Relaxed crystal structures

Ir2Pt3 (R-3m), relaxed in r2SCAN:
{"group": "R-3m", "cell": {"a": 2.757, "c": 33.862}, "sites": [["Ir", "6c", 0, 0, 0.198], ["Pt", "3a", 0, 0, 0], ["Pt", "6c", 0, 0, 0.4021]]}

Pd2Pt3 (R-3m), relaxed in r2SCAN:
{"group": "R-3m", "cell": {"a": 2.77, "c": 34.136}, "sites": [["Pd", "6c", 0, 0, 0.1995], ["Pt", "3a", 0, 0, 0], ["Pt", "6c", 0, 0, 0.4008]]}

Sc16Pt48B (Fm-3m), no spin, relaxed in r2SCAN:
{"group": "Fm-3m", "cell": {"a": 15.965}, "sites": [["B", "4a", 0, 0, 0], ["Pt", "24e", 0.1307, 0, 0], ["Pt", "24e", 0.3751, 0, 0], ["Pt", "96j", 0, 0.1256, 0.2506], ["Pt", "48g", 0.1251, 0.25, 0.25], ["Sc", "32f", 0.1267, 0.1267, 0.1267], ["Sc", "32f", 0.375, 0.375, 0.375]]}

ScPt3 (Pm-3m), no spin, relaxed in r2SCAN:
{"group": "Pm-3m", "cell": {"a": 3.978}, "sites": [["Sc", "1a", 0, 0, 0], ["Pt", "3c", 0, 0.5, 0.5]]}

Y8Ru3Pt21 (Fm-3m), relaxed in r2SCAN:
{"group": "Fm-3m", "cell": {"a": 16.365}, "sites": [["Ru", "24e", 0.1161, 0, 0], ["Pt", "24e", 0.3738, 0, 0], ["Pt", "96j", 0, 0.124, 0.2476], ["Pt", "48g", 0.1246, 0.25, 0.25], ["Y", "32f", 0.1255, 0.1255, 0.1255], ["Y", "32f", 0.3752, 0.3752, 0.3752]]}

Y8Rh3Pt21 (Fm-3m), relaxed in r2SCAN:
{"group": "Fm-3m", "cell": {"a": 16.35}, "sites": [["Rh", "24e", 0.1223, 0, 0], ["Pt", "24e", 0.3743, 0, 0], ["Pt", "96j", 0, 0.1246, 0.2487], ["Pt", "48g", 0.1249, 0.25, 0.25], ["Y", "32f", 0.1239, 0.1239, 0.1239], ["Y", "32f", 0.375, 0.375, 0.375]]}

Hf4Rh3Pt9 (Pm-3m), relaxed in r2SCAN:
{"group": "Pm-3m", "cell": {"a": 7.962}, "sites": [["Hf", "8g", 0.2445, 0.2445, 0.2445], ["Rh", "6e", 0.2491, 0, 0], ["Pt", "12h", 0.2491, 0.5, 0], ["Pt", "6f", 0.25, 0.5, 0.5]]}

Y4Rh3Pt9 (Pm-3n), relaxed in r2SCAN:
{"group": "Pm-3n", "cell": {"a": 8.152}, "sites": [["Y", "8e", 0.25, 0.25, 0.25], ["Rh", "6c", 0.25, 0, 0.5], ["Pt", "6d", 0.25, 0.5, 0], ["Pt", "12f", 0.251, 0, 0]]}

Y4Rh3Pt9 (R-3), relaxed in r2SCAN:
{"group": "R-3", "cell": {"a": 10.651, "c": 26.376}, "sites": [["Y", "3a", 0, 0, 0], ["Y", "9e", 0.5, 0, 0], ["Y", "6c", 0, 0, 0.1398], ["Y", "18f", 0.5, 0.4998, 0.1395], ["Rh", "3b", 0, 0, 0.5], ["Pt", "9d", 0.5, 0, 0.5], ["Rh", "6c", 0, 0, 0.3334], ["Pt", "18f", 0.4995, 0.4986, 0.3329], ["Pt", "18f", 0.9169, 0.0824, 0.2497], ["Pt", "18f", 0.4242, 0.5886, 0.2481], ["Rh", "18f", 0.4154, 0.0832, 0.2497], ["Pt", "18f", 0.9153, 0.5772, 0.2477]]}
